Relaxed crystal structures

Li3Y5S8 (R-3m), relaxed in r2SCAN+rVV10:
{"group": "R-3m", "cell": {"a": 7.734, "c": 18.763}, "sites": [["Li", "9d", 0.5, 0, 0.5], ["Y", "3a", 0, 0, 0], ["Y", "3b", 0, 0, 0.5], ["Y", "9e", 0.5, 0, 0], ["S", "6c", 0, 0, 0.2493], ["S", "18h", 0.165, 0.835, 0.0851]]}

La4Y11S22 (C2/m), relaxed in r2SCAN+rVV10:
{"group": "C2/m", "cell": {"a": 39.28, "b": 3.976, "c": 11.4, "beta": 91.7}, "sites": [["La", "4i", 0.1045, 0, 0.0102], ["La", "4i", 0.3671, 0, 0.3497], ["Y", "2a", 0, 0, 0], ["Y", "4i", 0.0701, 0, 0.3594], ["Y", "4i", 0.2025, 0, 0.9408], ["Y", "4i", 0.2635, 0, 0.3518], ["Y", "4i", 0.3418, 0, 0.7006], ["Y", "4i", 0.462, 0, 0.2711], ["S", "4i", 0.0081, 0, 0.2401], ["S", "4i", 0.0874, 0, 0.7521], ["S", "4i", 0.1355, 0, 0.4509], ["S", "4i", 0.1689, 0, 0.1499], ["S", "4i", 0.1894, 0, 0.69], ["S", "4i", 0.2547, 0, 0.1194], ["S", "4i", 0.2801, 0, 0.5894], ["S", "4i", 0.3499, 0, 0.0933], ["S", "4i", 0.407, 0, 0.7887], ["S", "4i", 0.4433, 0, 0.493], ["S", "4i", 0.4533, 0, 0.0313]]}

Y5Se2S5 (C2/m), relaxed in r2SCAN+rVV10:
{"group": "C2/m", "cell": {"a": 12.924, "b": 3.815, "c": 11.798, "beta": 103.69}, "sites": [["Y", "2a", 0, 0, 0], ["Y", "4i", 0.1146, 0, 0.4288], ["Y", "4i", 0.2911, 0, 0.1848], ["Se", "4i", 0.0408, 0, 0.7809], ["S", "2d", 0, 0.5, 0.5], ["S", "4i", 0.2615, 0, 0.6468], ["S", "4i", 0.3425, 0, 0.9495]]}

Y4BS3 (Cmmm), relaxed in r2SCAN+rVV10:
{"group": "Cmmm", "cell": {"a": 7.83, "b": 10.983, "c": 3.863}, "sites": [["Y", "4g", 0.2716, 0, 0], ["Y", "4j", 0, 0.265, 0.5], ["B", "2c", 0.5, 0, 0.5], ["S", "2d", 0, 0, 0.5], ["S", "4e", 0.25, 0.25, 0]]}

Y4BS3 (R-3m), relaxed in r2SCAN+rVV10:
{"group": "R-3m", "cell": {"a": 3.845, "c": 38.813}, "sites": [["B", "3a", 0, 0, 0], ["S", "3b", 0, 0, 0.5], ["S", "6c", 0, 0, 0.2497], ["Y", "6c", 0, 0, 0.1255], ["Y", "6c", 0, 0, 0.3702]]}

Y4CS3 (R-3m), relaxed in r2SCAN+rVV10:
{"group": "R-3m", "cell": {"a": 3.783, "c": 38.497}, "sites": [["C", "3a", 0, 0, 0], ["S", "3b", 0, 0, 0.5], ["S", "6c", 0, 0, 0.2517], ["Y", "6c", 0, 0, 0.1251], ["Y", "6c", 0, 0, 0.3673]]}

Y4CS3 (Cmmm), relaxed in r2SCAN+rVV10:
{"group": "Cmmm", "cell": {"a": 7.756, "b": 10.856, "c": 3.793}, "sites": [["Y", "4g", 0.2802, 0, 0], ["Y", "4j", 0, 0.2685, 0.5], ["C", "2c", 0.5, 0, 0.5], ["S", "2d", 0, 0, 0.5], ["S", "4e", 0.25, 0.25, 0]]}

Y2PS (I41/amd), relaxed in r2SCAN+rVV10:
{"group": "I4_1/amd", "origin": 1, "cell": {"a": 5.583, "c": 11.197}, "sites": [["P", "4a", 0, 0, 0], ["S", "4b", 0, 0, 0.5], ["Y", "8e", 0, 0, 0.2461]]}
